Relaxed point defects in Ga10Sn2O19 (Cmc21)

Each is one defect in a periodic cell, named by the atoms that it adds and removes. Nearby atoms may have rearranged, and its site needn't be the most stable one. Unless it was free, the lattice is the bulk crystal's, which may come from another functional.

O in place of one Ga atom (Ga39O77Sn8, charge -2, atomic moments summing to 0.9 μB), loosely relaxed in r2SCAN:
124
Lattice="6.1717 0 8.0951 -6.1717 0 8.0951 3.0859 -15.9711 0" pbc="T T T"
O 0.03 -0.974 0.762
O 3.133 -13.858 1.156
Ga 1.499 -10.073 1.629
O 3.076 -11.387 1.956
O 0.009 -3.049 2.173
Ga 3.097 -13.045 2.875
Sn 3.058 -7.78 2.945
O -1.511 -0.882 3.087
O 1.591 -0.922 3.134
O 1.515 -9.028 3.322
O 4.66 -13.086 3.769
O 1.545 -13.031 3.784
O -1.586 -5.009 3.879
O 1.615 -4.918 3.937
Sn -0.002 -3.798 3.983
Ga 0.029 -0.669 4.047
Ga 3.13 -0.876 4.18
Ga 0.018 -8.808 4.304
O 0.005 -15.035 4.813
O 3.096 -15.015 4.821
O 6.201 -15.139 4.856
O 3.106 -7.079 4.858
O 0.041 -7.138 5.141
O 3.288 -2.339 5.225
O 0.098 -2.176 5.204
O -2.875 -2.145 5.283
Ga 4.685 -14.072 5.472
Ga 1.523 -14.012 5.48
Ga 1.623 -5.973 5.586
Ga 4.517 -5.941 5.602
Ga -1.652 -5.85 5.727
O 6.097 -9.775 5.92
O -0.087 -9.643 5.983
O -0.002 -4.683 5.97
O 0.004 -12.857 6.084
O 6.178 -12.93 6.082
O 3.1 -12.892 6.186
O -3.151 -4.785 6.211
O 3.075 -4.987 6.429
Ga 3.104 -3.148 6.809
Ga -3.075 -3.037 6.816
Ga 6.156 -11.387 6.946
Ga -0.038 -11.289 6.922
Ga 0.007 -3.02 6.913
O -1.499 -15.019 7.165
O 1.55 -15.005 7.164
O 4.662 -15.031 7.174
O 7.727 -15.04 7.17
Sn 6.167 -8.192 7.194
Sn -0.168 -8.014 7.242
O 1.565 -7.016 7.292
O 4.593 -6.992 7.31
O -1.564 -6.734 7.346
O 4.642 -2.985 7.837
O -4.609 -2.929 7.832
O -1.532 -2.93 7.84
O 1.571 -2.914 7.808
O 1.493 -10.94 7.923
Sn -3.104 -12.216 8.05
Sn 3.052 -12.163 7.995
O -1.526 -11.009 7.967
O 4.65 -10.978 7.956
O 7.648 -11.018 7.958
Ga -3.056 -15.343 8.062
Ga 3.102 -15.287 8.08
Ga 0.022 -15.107 8.229
Ga 6.198 -15.126 8.227
Ga 3.061 -7.126 8.291
O 0.024 -0.917 8.88
O 3.115 -0.864 8.883
O -3.065 -0.84 8.899
O -0.025 -8.922 8.988
O 6.135 -8.916 9.004
O 3.128 -13.748 9.24
O 0.101 -13.607 9.235
O 6.234 -13.646 9.259
O -3.115 -8.978 9.344
O 3.074 -8.768 9.273
Ga -4.569 -1.929 9.547
Ga -1.548 -1.913 9.527
Ga 1.595 -1.912 9.517
Ga 4.632 -1.928 9.526
Ga -1.532 -10.056 9.708
Ga 4.707 -10.073 9.717
Ga 1.418 -10.046 9.678
O -3.18 -6.2 9.933
O 3.057 -11.222 10.034
O 3.097 -6.25 9.954
O 3.103 -3.049 10.141
O -3.057 -3.024 10.18
O 0.023 -3.035 10.222
O -0.027 -11.019 10.472
O 6.171 -11.041 10.458
Ga 0.006 -12.852 10.85
Ga 6.178 -12.873 10.868
Ga -3.1 -4.67 10.887
Ga 3.079 -12.917 10.95
Ga 3.094 -4.624 10.951
Sn 3.084 -7.838 11.231
O -1.504 -0.922 11.223
O 1.59 -0.924 11.216
O -1.529 -8.981 11.386
O 1.507 -9.024 11.383
O 4.654 -9.02 11.404
O 1.541 -13.037 11.871
O 4.625 -13.008 11.863
O 1.529 -4.991 11.893
O -1.584 -4.995 11.979
Sn -0.047 -3.774 12.027
Ga 3.131 -0.768 12.241
Ga 0.045 -0.669 12.151
Ga -0.027 -8.88 12.365
O 3.112 -15.032 12.944
O 3.038 -7.016 13.003
O 0.116 -2.216 13.301
O 0.055 -7.238 13.352
Ga 1.532 -14.061 13.571
Ga 4.663 -14.007 13.581
Ga 1.625 -5.836 13.652
O -0.005 -4.756 14.069
O 3.085 -12.904 14.306
Ga 0.017 -3.064 15.014
O 2.182 -8.06 15.346
O 1.569 -6.826 15.506

O in place of one Sn atom (Ga40O77Sn7, charge -2), loosely relaxed in r2SCAN:
124
Lattice="6.1717 0 8.0951 -6.1717 0 8.0951 3.0859 -15.9711 0" pbc="T T T"
O 0.008 -0.921 0.812
O 3.12 -13.776 1.136
Ga 1.434 -10.099 1.64
O 3.072 -11.269 1.958
O 0.001 -3.069 2.153
Ga 3.081 -12.963 2.856
Ga 3.077 -4.679 2.852
Sn 3.075 -7.938 3.16
O 1.55 -0.971 3.171
O -1.538 -0.923 3.157
O 1.545 -9.167 3.431
O 1.525 -13.017 3.794
O 4.646 -13.027 3.781
O -1.574 -4.996 3.921
O 1.59 -4.991 3.92
Sn 0.003 -3.793 3.973
Ga 0.006 -0.638 4.085
Ga -0.064 -8.835 4.241
Ga 3.093 -0.897 4.212
O -0.045 -15.122 4.799
O 6.217 -15.119 4.793
O 3.087 -14.961 4.844
O 3.077 -7.062 4.919
O 0.03 -7.198 5.178
O -3.067 -2.396 5.182
O 3.079 -2.379 5.241
O 0.001 -2.2 5.222
Ga 1.426 -14.088 5.468
Ga 4.743 -14.082 5.477
Ga 1.579 -5.971 5.649
Ga 4.583 -5.981 5.648
Ga -1.601 -5.999 5.665
O -0.436 -9.744 5.808
O -0.003 -4.743 6.005
O -0.008 -12.885 6.058
O 6.185 -12.889 6.064
O -3.088 -5.017 6.443
O 3.125 -13.001 6.472
O 3.081 -5.033 6.495
Ga -3.088 -3.172 6.798
Ga 3.09 -3.17 6.843
Ga 0.016 -11.296 6.872
Ga 6.14 -11.297 6.868
Ga 0.002 -3.065 6.922
O 1.502 -15.132 7.103
O 4.687 -15.142 7.106
O -1.524 -15.027 7.145
O 7.715 -15.02 7.141
Sn 0.059 -8.372 7.267
Sn 6.1 -8.376 7.257
O -1.566 -7.113 7.279
O 1.499 -6.984 7.324
O 4.654 -6.994 7.319
O 3.203 -12.484 7.742
O 1.277 -10.181 7.663
O 4.883 -10.177 7.657
O -4.62 -2.931 7.806
O -1.555 -2.914 7.808
O 1.547 -2.927 7.835
O 4.63 -2.947 7.837
Ga 3.093 -15.273 7.998
Sn -3.1 -12.185 7.986
O -1.489 -11.026 7.98
O 7.647 -11.011 7.973
Ga -3.078 -15.305 8.057
Ga -0.004 -15.143 8.212
Ga 6.194 -15.122 8.206
Ga 3.078 -6.972 8.246
Ga -3.093 -7.226 8.295
O -3.096 -0.867 8.921
O -0.007 -0.866 8.914
O 3.1 -0.852 8.896
O 3.137 -13.641 8.977
O -0.021 -13.68 9.241
O -0.221 -8.731 9.19
O 6.371 -8.729 9.186
O 3.075 -8.604 9.202
O 6.322 -13.674 9.251
O -3.096 -8.829 9.32
Ga -4.604 -1.933 9.537
Ga -1.572 -1.922 9.521
Ga 1.568 -1.888 9.52
Ga 4.611 -1.902 9.542
Ga 1.484 -10.001 9.564
Ga 4.667 -9.993 9.559
Ga -1.459 -10.102 9.733
O 3.089 -6.115 9.931
O 3.078 -11.015 10.037
O -3.101 -6.319 9.985
O -3.091 -3.104 10.119
O 0.002 -3.07 10.217
O 3.092 -3.018 10.161
O 0.069 -11.057 10.374
O 6.079 -11.058 10.366
Ga 3.083 -12.734 10.705
Ga 0.025 -12.876 10.828
Ga 6.144 -12.873 10.832
Ga 3.092 -4.568 11.022
Sn 3.077 -7.774 11.129
O -1.557 -1.012 11.248
O 1.546 -0.964 11.234
O 1.491 -8.921 11.257
O 4.665 -8.918 11.256
O -1.571 -9.173 11.527
O 1.615 -13.111 11.735
O 4.555 -13.121 11.73
O -1.599 -5.01 12.001
O 1.578 -5.007 12.007
Sn -0.01 -3.821 12.032
Ga -0.006 -0.697 12.147
Ga 0.043 -8.848 12.329
Ga 3.08 -0.889 12.281
O 3.086 -15.106 13.002
O 3.083 -7.055 12.964
O -0.045 -7.214 13.27
O 0.003 -2.252 13.295
Ga 1.562 -14.034 13.514
Ga 4.614 -14.038 13.519
Ga 1.597 -6.003 13.762
O 0.419 -9.754 13.894
O -0.003 -4.773 14.094
O 3.088 -12.891 14.244
Ga -0.002 -3.092 15.006
O 1.557 -7.122 15.368

O in place of one Sn atom (Ga40O77Sn7, charge -4), loosely relaxed in r2SCAN:
124
Lattice="6.1717 0 8.0951 -6.1717 0 8.0951 3.0859 -15.9711 0" pbc="T T T"
O 0.041 -0.903 0.87
O 3.051 -13.743 1.13
Ga 1.401 -10.103 1.679
O 3.067 -11.241 1.98
O 0.013 -3.007 2.299
Ga 3.11 -12.953 2.855
Sn 3.055 -7.905 3.112
O -1.575 -0.899 3.152
O 1.649 -0.947 3.157
O 1.542 -9.161 3.437
O 1.508 -13.075 3.7
O 4.677 -13.046 3.73
O -1.604 -4.966 3.907
O 1.61 -4.934 3.932
Ga 0.039 -0.641 3.967
Sn -0.012 -3.77 4.134
Ga -0.084 -8.86 4.239
Ga 3.22 -0.904 4.199
O 3.098 -14.967 4.7
O -0.013 -15.11 4.844
O 6.273 -15.133 4.783
O 3.078 -6.99 4.843
O 0.032 -7.242 5.175
O -2.981 -2.365 5.199
O 3.161 -2.404 5.209
O 0.055 -2.059 5.257
Ga 4.727 -14.113 5.422
Ga 1.53 -14.054 5.486
Ga 4.66 -6.006 5.589
Ga -1.612 -5.953 5.67
Ga 1.573 -5.939 5.656
O -0.438 -9.775 5.805
O -0.015 -4.779 5.967
O 0.051 -12.885 6.089
O 6.135 -13.003 6.195
O 3.248 -12.949 6.18
O -3.145 -5.051 6.473
O 3.147 -5.098 6.548
Ga -3.094 -3.2 6.794
Ga 3.143 -3.22 6.813
Ga 0.003 -11.296 6.894
O 4.67 -15.276 7.042
Ga 0.031 -2.292 7.102
O -1.488 -14.993 7.182
O 1.6 -15.021 7.154
O 7.761 -14.994 7.185
Sn 0.042 -8.358 7.228
O 4.666 -7.235 7.178
O -1.606 -7.127 7.243
Sn 6.092 -8.684 7.299
O 1.533 -7.024 7.299
O 3.577 -12.946 7.637
Ga 5.599 -12.099 7.679
O 1.272 -10.204 7.678
O -1.543 -2.937 7.768
O 1.612 -2.908 7.783
O 4.858 -10.405 7.852
O -4.601 -2.964 7.867
O 4.645 -2.95 7.883
Sn -3.188 -12.114 7.989
O -1.536 -11.01 7.966
Ga -3.031 -15.302 8.093
Ga 6.175 -15.141 8.099
Ga 3.178 -14.914 8.12
O 7.444 -11.138 8.092
Ga 0.068 -15.126 8.207
Ga -3.166 -7.2 8.226
Ga 3.146 -7.001 8.177
O 0.024 -0.953 8.56
O -3.074 -0.864 8.865
O 3.149 -0.782 8.933
O 5.979 -13.48 9.066
O -0.244 -8.703 9.147
O 3.09 -8.635 9.208
O 0.134 -13.694 9.28
O -3.157 -8.81 9.282
O 6.311 -8.74 9.255
Ga -1.578 -1.956 9.468
Ga 1.626 -1.909 9.48
Ga 1.48 -10.047 9.565
Ga -4.566 -1.938 9.558
Ga 4.635 -1.911 9.57
Ga -1.478 -10.057 9.713
Ga 4.585 -10.017 9.68
O -3.12 -6.286 9.941
O 3.083 -6.12 9.882
O 3.124 -14.51 9.973
O 3.038 -11.157 10.039
O -3.056 -3.084 10.133
O 0.032 -3.021 10.144
O 3.1 -3.003 10.159
O 0.029 -11.054 10.309
O 6.053 -11.035 10.477
Ga 0.047 -12.834 10.839
Ga 6.121 -12.839 10.838
Ga 3.058 -12.816 10.863
Ga -3.07 -4.661 10.975
Ga 3.06 -4.568 11.01
Sn 3.021 -7.757 11.116
O -1.468 -0.962 11.14
O 1.535 -0.902 11.147
O 1.474 -8.958 11.217
Ga 3.098 -15.855 11.336
O 4.583 -8.95 11.328
O -1.586 -9.129 11.459
O 4.613 -13.017 11.846
O 1.55 -12.94 11.897
O -1.562 -4.858 12.021
O 1.551 -4.846 12.03
Sn -0.011 -3.583 12.029
Ga 0.02 -8.781 12.319
Ga 3.027 -0.867 12.294
O 3.095 -15.005 12.93
O 3.05 -6.994 12.916
O -0.02 -7.04 12.958
O 0.069 -2.238 13.429
Ga 1.548 -13.978 13.568
Ga 4.652 -14.022 13.569
Ga 1.51 -6.015 13.724
O 0.307 -9.735 13.817
O -0.009 -4.857 14.232
O 3.109 -12.888 14.295
Ga 0.019 -3.148 15.032
O 1.488 -7.255 15.296

O in place of one Sn atom (Ga40O77Sn7, charge -1, atomic moments summing to 0.9 μB), loosely relaxed in r2SCAN:
124
Lattice="6.1717 0 8.0951 -6.1717 0 8.0951 3.0859 -15.9711 0" pbc="T T T"
O 0.006 -0.93 0.796
O 3.101 -13.768 1.143
Ga 1.446 -10.08 1.627
O 3.077 -11.265 1.963
O 0.001 -3.044 2.165
Ga 3.083 -12.949 2.853
Sn 3.082 -7.915 3.144
O -1.538 -0.874 3.144
O 1.552 -0.918 3.156
O 1.555 -9.151 3.406
O 1.522 -13.073 3.775
O 4.651 -13.081 3.763
O -1.572 -5.006 3.913
O 1.588 -5.006 3.9
Sn 0.008 -3.804 3.975
Ga 0.007 -0.639 4.083
Ga -0.048 -8.836 4.23
Ga 3.105 -0.954 4.178
O -0.108 -15.186 4.807
O 6.285 -15.186 4.802
O 3.091 -14.953 4.907
O 3.083 -7.063 4.912
O -3.055 -2.446 5.149
O 0.036 -7.199 5.176
O 3.069 -2.434 5.202
O 0.002 -2.193 5.213
Ga 1.348 -14.179 5.394
Ga 4.828 -14.179 5.387
Ga 1.585 -5.983 5.638
Ga 4.588 -5.987 5.636
Ga -1.602 -6.009 5.662
O -0.404 -9.759 5.794
O 0.024 -12.904 6.049
O 6.149 -12.909 6.047
O -0.003 -4.741 5.993
O -3.088 -5.035 6.458
O 3.084 -5.046 6.491
O 3.091 -12.853 6.777
Ga -3.092 -3.19 6.785
Ga 3.094 -3.194 6.824
Ga 0.028 -11.305 6.861
Ga 6.137 -11.31 6.855
Ga 0.004 -3.069 6.916
O 1.492 -15.086 7.087
O 4.682 -15.075 7.09
O -1.527 -14.979 7.182
O 7.713 -14.972 7.179
Sn 0.063 -8.382 7.246
Sn 6.1 -8.389 7.237
O -1.559 -7.121 7.271
O 1.508 -7 7.313
O 4.651 -7.012 7.305
O 1.298 -10.226 7.68
O 4.869 -10.23 7.679
O -4.62 -2.925 7.794
O -1.558 -2.905 7.794
O 1.554 -2.919 7.819
O 4.629 -2.94 7.822
Ga 3.087 -15.303 7.929
O 3.1 -12.473 8.006
Sn -3.093 -12.177 7.984
O -1.472 -11.044 7.973
O 7.637 -11.038 7.966
Ga -3.081 -15.306 8.078
Ga -0.003 -15.135 8.231
Ga 6.185 -15.116 8.223
Ga 3.082 -6.977 8.24
Ga -3.092 -7.212 8.278
O -3.096 -0.863 8.907
O -0.004 -0.855 8.881
O 3.099 -0.845 8.888
O 3.098 -13.586 9.004
O 6.137 -13.648 9.243
O -0.205 -8.739 9.171
O 6.366 -8.736 9.166
O 3.082 -8.613 9.202
O 0.106 -13.671 9.251
O -3.091 -8.828 9.304
Ga -4.607 -1.933 9.528
Ga -1.573 -1.928 9.506
Ga 1.57 -1.9 9.506
Ga 4.613 -1.903 9.533
Ga 1.486 -9.982 9.572
Ga 4.682 -9.978 9.571
Ga -1.46 -10.083 9.723
O 3.09 -6.119 9.922
O -3.096 -6.312 9.965
O 3.085 -10.994 10.086
O -3.099 -3.087 10.123
O 0.002 -3.065 10.198
O 3.101 -3.008 10.163
O 0.06 -11.042 10.389
O 6.102 -11.039 10.394
Ga 0.032 -12.845 10.825
Ga 6.142 -12.842 10.83
Ga 3.086 -12.628 10.884
Ga -3.095 -4.672 10.941
Ga 3.097 -4.567 11.016
Sn 3.082 -7.766 11.135
O -1.547 -1.007 11.221
O 1.536 -0.965 11.209
O 1.495 -8.913 11.255
O 4.675 -8.905 11.255
O -1.568 -9.156 11.501
O 1.591 -13.071 11.801
O 4.581 -13.085 11.793
O -1.595 -5.016 11.98
O 1.584 -5.008 11.997
Sn -0.009 -3.829 12.015
Ga -0.005 -0.703 12.141
Ga 3.068 -0.943 12.246
Ga 0.04 -8.847 12.319
O 3.087 -15.102 12.993
O 3.083 -7.059 12.966
O -0.046 -7.214 13.263
O 0.003 -2.255 13.278
Ga 1.576 -14.042 13.541
Ga 4.602 -14.045 13.544
Ga 1.595 -6.011 13.758
O 0.394 -9.769 13.882
O 0.001 -4.775 14.08
O 3.091 -12.883 14.242
Ga -0.003 -3.096 14.994
O 1.553 -7.132 15.359

O in place of one Sn atom (Ga40O77Sn7, charge -3, atomic moments summing to 0.9 μB), loosely relaxed in r2SCAN:
124
Lattice="6.1717 0 8.0951 -6.1717 0 8.0951 3.0859 -15.9711 0" pbc="T T T"
O 0.015 -0.878 0.866
O 3.026 -13.723 1.106
Ga 1.459 -10.052 1.68
O 3.105 -11.225 1.977
O 0.001 -3.032 2.184
Ga 3.108 -12.931 2.822
Sn 3.114 -7.877 3.107
O 1.592 -0.951 3.179
O -1.578 -0.906 3.185
O 1.587 -9.111 3.436
O 1.514 -13.153 3.669
O 4.653 -13.102 3.728
O -1.586 -4.975 3.922
O 1.617 -4.986 3.908
Sn 0.02 -3.804 3.985
Ga 0.012 -0.673 4.065
Ga -0.04 -8.809 4.226
Ga 3.186 -0.938 4.2
O 6.24 -15.177 4.839
O -0.056 -15.152 4.859
O 3.082 -15.009 4.87
O 3.121 -7.002 4.856
O 0.043 -7.175 5.152
O -3.076 -2.418 5.183
O 3.032 -2.436 5.202
O -0.006 -2.205 5.219
Ga 4.746 -14.122 5.412
Ga 1.44 -14.111 5.455
Ga 1.629 -5.977 5.636
Ga 4.685 -6 5.605
Ga -1.612 -5.999 5.654
O -0.358 -9.74 5.791
O 0.032 -12.876 6.05
O 0.027 -4.747 5.998
O 6.131 -12.966 6.144
O 3.181 -12.805 6.136
O -3.113 -5.073 6.492
O 3.151 -5.096 6.549
Ga -3.126 -3.214 6.796
Ga 3.144 -3.218 6.814
Ga 0.04 -11.291 6.87
Ga 0.018 -3.05 6.922
O -1.53 -14.993 7.16
O 4.588 -15.038 7.166
O 7.712 -14.97 7.184
O 1.556 -14.941 7.201
O 4.684 -7.205 7.203
O -1.563 -7.136 7.241
Sn 6.119 -8.632 7.302
Sn 0.08 -8.372 7.252
O 1.559 -7.033 7.289
O 3.497 -12.645 7.436
Ga 5.833 -11.967 7.626
O 1.306 -10.224 7.689
O -1.567 -2.981 7.779
O 1.594 -2.943 7.799
O -1.493 -10.967 7.945
O 4.908 -10.383 7.87
O -4.615 -2.951 7.867
O 4.621 -2.909 7.878
Sn -3.111 -12.105 7.969
Ga -3.073 -15.291 8.075
O 7.543 -11.08 8.066
Ga 3.072 -15.183 8.196
Ga 0 -15.114 8.221
Ga 6.147 -15.071 8.153
Ga -3.129 -7.176 8.223
Ga 3.161 -6.989 8.196
O -0.007 -0.963 8.783
O -3.083 -0.86 8.863
O 3.094 -0.744 8.937
O 6.006 -13.367 9.028
O -0.187 -8.698 9.17
O 3.111 -8.63 9.215
O -0.033 -13.653 9.254
O -3.108 -8.792 9.281
O 6.351 -8.714 9.257
Ga -1.566 -1.967 9.463
Ga -4.585 -1.917 9.55
Ga 1.568 -1.921 9.481
Ga 1.513 -10.048 9.577
Ga 4.605 -1.867 9.561
Ga -1.441 -10.04 9.717
Ga 4.631 -10 9.693
O -3.063 -6.265 9.934
O 3.091 -6.112 9.899
O 3.085 -14.479 9.951
O 3.077 -11.159 10.026
O -3.072 -3.069 10.14
O 0.013 -3.102 10.145
O 3.089 -2.987 10.162
O 0.049 -11.046 10.329
O 6.121 -10.989 10.497
Ga 0.028 -12.828 10.832
Ga 6.132 -12.794 10.826
Ga 3.057 -12.811 10.863
Ga -3.035 -4.647 10.975
Ga 3.063 -4.552 11.027
Sn 3.038 -7.759 11.12
O 1.511 -8.98 11.247
O -1.508 -0.982 11.162
O 1.5 -0.936 11.173
Ga 3.064 -15.872 11.297
O 4.618 -8.931 11.334
O -1.549 -9.119 11.462
O 4.624 -13.021 11.823
O 1.532 -12.962 11.876
O -1.552 -4.859 12.047
Sn 0.008 -3.586 12.044
O 1.566 -4.856 12.051
Ga 0.05 -8.796 12.337
Ga 2.993 -0.908 12.292
O 3.067 -14.998 12.89
O 3.064 -7.007 12.923
O 0.002 -7.057 12.996
O -0.027 -2.239 13.44
Ga 4.615 -14.027 13.545
Ga 1.535 -13.993 13.552
Ga 1.526 -6.016 13.738
O 0.302 -9.743 13.848
O 3.099 -12.879 14.271
O 0.012 -4.858 14.255
Ga 0.002 -3.142 15.044
O 1.521 -7.242 15.306

Ga in place of one O atom (Ga41O75Sn8, charge +1), loosely relaxed in r2SCAN:
124
Lattice="6.1717 0 8.0951 -6.1717 0 8.0951 3.0859 -15.9711 0" pbc="T T T"
O 0.024 -0.985 0.697
O 3.106 -13.777 1.135
Ga 1.522 -10.016 1.592
O 3.087 -11.264 1.926
O -0.003 -3.076 2.117
Ga 3.086 -12.944 2.853
O -1.521 -0.908 3.046
Sn 3.068 -7.547 3.079
O 1.537 -1.023 3.171
O 1.594 -8.982 3.255
O 1.552 -13.068 3.784
O 4.627 -13.106 3.774
O -1.59 -5.103 3.825
O 1.584 -4.932 3.919
Ga 3.089 -3.858 3.914
Sn -0.094 -3.834 3.929
Ga -0.034 -0.694 4.086
Ga 3.087 -0.745 4.129
Ga 0.08 -8.914 4.239
O -0.001 -15.112 4.832
O 3.087 -15.075 4.878
O 6.174 -15.129 4.913
O -3.072 -2.309 4.981
O 3.081 -7.123 5.075
O 3.091 -2.398 5.102
O 0.021 -7.223 5.198
O -0.062 -2.263 5.215
Ga 1.519 -14.058 5.486
Ga 4.641 -14.043 5.507
Ga -1.632 -5.988 5.616
Ga 1.603 -5.984 5.643
Ga 4.565 -5.995 5.637
O 0.038 -9.738 5.927
O 6.128 -9.738 5.927
O -0.059 -4.777 5.981
O 0.01 -12.939 6.104
O 6.164 -12.927 6.096
O 3.083 -12.937 6.217
O -3.089 -4.884 6.238
O 3.089 -4.84 6.199
Ga -3.093 -3.038 6.56
Ga 0.009 -11.367 6.922
Ga 6.165 -11.363 6.927
Ga -0.064 -3.129 6.926
Ga 3.086 -3.105 6.866
O -1.509 -15.096 7.161
O 1.518 -15.094 7.167
O 4.646 -15.066 7.18
O 7.701 -15.072 7.172
Sn -0.019 -8.151 7.187
Sn 6.191 -8.154 7.19
O -1.604 -6.983 7.304
O 1.548 -6.915 7.375
O 4.622 -6.92 7.373
O 1.516 -2.969 7.784
O 4.657 -2.954 7.782
O -1.478 -10.985 7.938
O 7.657 -10.984 7.936
O -4.497 -3.099 7.85
O -1.684 -3.105 7.854
Sn -3.082 -12.152 8.012
Sn 3.082 -12.191 8.026
O 1.505 -10.984 7.954
O 4.664 -10.99 7.957
Ga -3.077 -15.286 8.069
Ga 3.084 -15.301 8.074
Ga 0.003 -15.116 8.23
Ga 6.176 -15.13 8.232
Ga 3.086 -7.211 8.318
Ga -3.088 -7.068 8.458
O -0.031 -1.007 8.773
O 3.082 -0.919 8.824
Ga -3.058 -4.561 8.869
O -3.089 -0.893 8.945
O -3.088 -8.884 9.031
O 0.017 -8.909 8.988
O 6.153 -8.914 8.989
O 3.083 -13.796 9.255
O 0.029 -13.659 9.277
O 6.169 -13.677 9.286
O 3.082 -8.832 9.271
Ga -4.645 -1.868 9.538
Ga -1.538 -1.868 9.541
Ga 1.565 -1.944 9.491
Ga 4.604 -1.931 9.488
Ga 1.426 -10.111 9.71
Ga 4.739 -10.114 9.711
Ga -1.527 -10 9.681
O 3.085 -6.323 9.964
O 3.079 -11.265 10.053
O 3.085 -3.109 10.079
O -3.08 -3.199 10.222
O -0.005 -3.083 10.21
O -0.058 -11.013 10.488
O 6.22 -11.027 10.474
Ga 6.184 -12.864 10.877
Ga -0.015 -12.847 10.871
Ga 3.083 -4.69 10.894
Ga 3.083 -12.959 10.973
O 1.518 -0.915 11.14
Sn 3.08 -7.918 11.232
O -1.604 -8.96 11.342
O -1.535 -1.015 11.264
O 1.478 -9.051 11.391
O 4.684 -9.05 11.388
O 1.526 -13.073 11.874
O 4.635 -13.046 11.88
O 1.585 -5.103 11.919
O -1.586 -4.946 12.006
Sn 0.085 -3.84 12.02
Ga 3.084 -0.756 12.124
Ga 0.033 -0.692 12.183
Ga -0.095 -8.913 12.332
O 3.086 -15.06 12.954
O 3.082 -7.114 13.021
O -0.023 -7.225 13.294
O 0.068 -2.265 13.304
Ga 4.66 -14.05 13.584
Ga 1.529 -14.036 13.603
Ga 1.628 -5.987 13.714
O 0.052 -4.78 14.072
O 3.092 -12.94 14.311
Ga 0.06 -3.135 15.016
O 1.597 -6.977 15.405

Ga in place of one O atom (Ga41O75Sn8, charge +3), loosely relaxed in r2SCAN:
124
Lattice="6.1717 0 8.0951 -6.1717 0 8.0951 3.0859 -15.9711 0" pbc="T T T"
O 0.002 -0.911 0.847
O 3.129 -13.703 1.109
Ga 1.318 -10.172 1.681
O 3.053 -11.112 1.931
O 0.339 -3.406 1.981
Ga 3.096 -12.894 2.833
O -1.424 -1.375 3.185
O 1.571 -1.012 3.195
Sn 3.056 -7.971 3.264
O 1.471 -9.143 3.352
O 1.54 -13.057 3.717
O 4.652 -13.07 3.717
O -1.625 -5.005 3.846
O 1.56 -4.917 3.926
Sn -0.114 -3.755 3.909
Ga 3.079 -3.824 3.864
Ga 0.017 -0.693 4.117
Ga 3.131 -0.786 4.161
Ga -0.07 -8.908 4.324
O 0.068 -15.196 4.77
O 6.189 -15.118 4.843
O 3.092 -15.03 4.773
O 3.033 -7.036 4.941
O -3.016 -2.467 5.142
O 3.117 -2.441 5.105
O -0.054 -7.215 5.211
O 0.111 -2.25 5.218
Ga 1.531 -14.059 5.435
Ga 4.658 -14.031 5.448
Ga 4.573 -5.956 5.633
Ga -1.653 -5.934 5.626
Ga 1.516 -5.935 5.646
O 6.145 -9.762 5.956
O -0.109 -9.716 6.002
O -0.075 -4.756 5.983
O -0.004 -12.961 6.057
O 3.087 -12.92 6.136
O 6.195 -12.933 6.066
O 3.056 -4.909 6.286
O -3.153 -4.999 6.449
Ga -3.035 -3.151 6.757
Ga 3.091 -3.143 6.85
Ga -0.026 -11.395 6.914
Ga 6.143 -11.397 6.948
Ga -0.008 -3.101 6.917
O -1.498 -15.141 7.14
O 1.562 -15.105 7.103
O 4.652 -15.074 7.108
O 7.725 -15.093 7.145
Sn 6.145 -8.194 7.22
Sn -0.151 -8.115 7.265
O 1.502 -6.979 7.319
O 4.555 -6.992 7.313
O -1.639 -6.836 7.367
O 1.555 -2.806 7.748
O 4.663 -2.831 7.739
O -1.556 -2.946 7.828
Sn 3.056 -12.183 7.946
Sn -3.13 -12.14 7.942
O 1.482 -10.975 7.913
O 4.633 -10.97 7.931
O -4.572 -3.057 7.882
Ga 3.106 -15.301 8.047
O -1.51 -10.993 7.98
O 7.645 -10.922 7.961
Ga -3.063 -15.264 8.065
Ga 0.05 -15.113 8.168
Ga 6.176 -15.042 8.166
Ga 3.026 -7.191 8.293
Ga -3.251 -6.473 8.305
O -3.033 -0.86 8.919
O -0.047 -8.949 9.041
O 6.128 -8.943 9.038
O 0.012 -0.881 8.959
O 3.069 -0.749 8.955
O 6.257 -13.514 9.117
O 3.125 -13.762 9.181
O 0.057 -13.623 9.169
O 3.042 -8.812 9.252
Ga -4.318 -4.458 9.333
O -3.117 -7.994 9.428
Ga 4.527 -1.832 9.411
Ga -1.503 -1.932 9.504
Ga 1.569 -1.894 9.506
Ga -4.574 -1.72 9.546
Ga 1.47 -10.108 9.686
Ga 4.64 -10.116 9.709
Ga -1.379 -10.199 9.761
O 3.065 -6.282 9.934
O 3.06 -11.262 10.034
O 3.105 -3.112 9.961
O 0.022 -3.123 10.134
O -3.152 -3.168 10.204
O 0.067 -11.105 10.501
O 6.061 -11.092 10.524
Ga 0.039 -12.958 10.827
Ga 6.163 -12.948 10.816
Ga 3.1 -12.97 10.91
Ga 3.069 -4.642 10.869
Sn 3.055 -7.862 11.21
O -1.52 -1.138 11.28
O 1.595 -1.101 11.264
O -1.569 -9.189 11.435
O 1.486 -9.037 11.374
O 4.617 -9.041 11.379
O 1.567 -13.166 11.824
O 4.64 -13.203 11.807
O 1.592 -5.048 11.935
O -1.612 -4.935 12.001
Sn 0.058 -3.823 11.958
Ga 0.053 -0.714 12.149
Ga 3.151 -0.946 12.264
Ga -0.021 -8.938 12.38
O 3.103 -15.116 12.972
O 3.081 -7.055 12.989
O -0.095 -7.237 13.237
O 0.065 -2.291 13.277
Ga 4.69 -14.135 13.539
Ga 1.558 -14.059 13.569
Ga 1.569 -6.001 13.662
O 0.012 -4.801 14.093
O 3.105 -12.942 14.263
Ga 0.042 -3.114 14.953
O 1.546 -7.05 15.279
